Relaxed structures: TiN(001) on CeO2(110) (fluorite structure)

The metal film is strained to fit the substrate, and the learned potential PET-MAD placed it. DFT then relaxed the substrate's upper half and the film's two nearest planes, with the rest of the film rigid.

The substrate's slab alone (20 Ce and 40 O atoms), relaxed in r2SCAN+rVV10:
60
Lattice="3.8332 5.421 0 -11.4997 5.421 0 0 0 27.4912" pbc="T T F"
O 0.002 1.43 5.5
O -7.666 3.998 5.503
O -3.833 3.998 5.503
O 0 3.998 5.503
O -7.665 6.851 5.5
O -3.831 6.851 5.5
O 0.002 6.851 5.5
O -7.666 9.419 5.503
Ce -5.751 2.711 5.626
Ce -1.918 2.711 5.626
Ce 1.916 2.711 5.626
Ce -5.751 8.132 5.626
Ce 0.001 0 7.311
Ce -7.666 5.421 7.311
Ce -3.833 5.421 7.311
Ce 0.001 5.421 7.311
O -1.916 1.362 7.381
O -5.75 4.057 7.382
O -1.916 4.057 7.382
O 1.917 4.057 7.382
O -9.583 6.783 7.381
O -5.749 6.783 7.381
O -1.916 6.783 7.381
O -5.75 9.478 7.382
O 0 1.355 9.305
Ce -5.75 2.71 9.305
Ce -1.917 2.711 9.305
Ce 1.917 2.711 9.305
O -7.667 4.066 9.305
O -3.833 4.066 9.305
O 0 4.066 9.305
O -7.667 6.776 9.305
O -3.833 6.776 9.305
O 0 6.776 9.305
Ce -5.75 8.132 9.305
O -7.667 9.487 9.305
O -1.916 1.363 11.227
O -5.75 4.058 11.227
O -1.916 4.058 11.227
O 1.917 4.058 11.227
O -9.583 6.784 11.227
O -5.749 6.784 11.227
O -1.916 6.784 11.227
O -5.75 9.479 11.227
Ce 0 0 11.298
Ce -7.667 5.421 11.298
Ce -3.833 5.421 11.298
Ce 0 5.421 11.298
Ce -5.745 2.71 12.982
Ce -1.911 2.71 12.982
Ce -9.578 8.131 12.982
Ce -5.745 8.131 12.982
O 0 1.425 13.107
O -7.668 3.993 13.107
O -3.835 3.993 13.107
O -0.001 3.993 13.107
O -7.667 6.846 13.107
O -3.833 6.846 13.107
O 0 6.846 13.107
O -7.668 9.414 13.107

The strained film alone (36 N and 36 Ti atoms), relaxed in r2SCAN+rVV10:
72
Lattice="3.8332 5.421 0 -11.4997 5.421 0 0 0 27.4912" pbc="T T F"
N -0.788 0.989 15.384
N -0.362 4.001 15.384
N -3.343 4.603 15.384
N -6.325 5.205 15.384
N -9.306 5.808 15.384
N 0.064 7.012 15.384
N -2.917 7.615 15.384
N -5.899 8.217 15.384
N -8.88 8.82 15.384
Ti 0.916 2.194 15.535
Ti -2.066 2.796 15.535
Ti -5.047 3.398 15.535
Ti -8.028 4.001 15.535
Ti 1.342 5.205 15.535
Ti -1.64 5.808 15.535
Ti -4.621 6.41 15.535
Ti -7.603 7.012 15.535
Ti -7.177 10.024 15.535
Ti -0.788 0.989 17.531
N 0.916 2.194 17.509
N -2.066 2.796 17.509
N -5.047 3.398 17.509
N -8.028 4.001 17.509
Ti -0.362 4.001 17.531
Ti -3.344 4.603 17.531
Ti -6.325 5.205 17.531
N 1.342 5.205 17.509
Ti -9.306 5.808 17.531
N -1.64 5.808 17.509
N -4.621 6.41 17.509
N -7.603 7.012 17.509
Ti 0.064 7.012 17.531
Ti -2.918 7.615 17.531
Ti -5.899 8.217 17.531
Ti -8.88 8.819 17.531
N -7.177 10.024 17.509
N -0.788 0.989 19.625
Ti 0.915 2.194 19.625
Ti -2.066 2.796 19.625
Ti -5.047 3.398 19.625
Ti -8.029 4.001 19.625
N -0.362 4.001 19.625
N -3.344 4.603 19.625
N -6.325 5.205 19.625
Ti 1.341 5.205 19.625
N -9.307 5.808 19.625
Ti -1.64 5.808 19.625
Ti -4.622 6.41 19.625
Ti -7.603 7.012 19.625
N 0.064 7.012 19.625
N -2.918 7.615 19.625
N -5.899 8.217 19.625
N -8.881 8.819 19.625
Ti -7.177 10.024 19.625
Ti -0.788 0.989 21.737
N 0.915 2.194 21.737
N -2.066 2.796 21.737
N -5.047 3.398 21.737
N -8.029 4.001 21.737
Ti -0.362 4.001 21.737
Ti -3.344 4.603 21.737
Ti -6.325 5.205 21.737
N 1.341 5.205 21.737
Ti -9.307 5.808 21.737
N -1.64 5.808 21.737
N -4.622 6.41 21.737
N -7.603 7.012 21.737
Ti 0.064 7.012 21.737
Ti -2.918 7.615 21.737
Ti -5.899 8.217 21.737
Ti -8.881 8.819 21.737
N -7.177 10.024 21.737
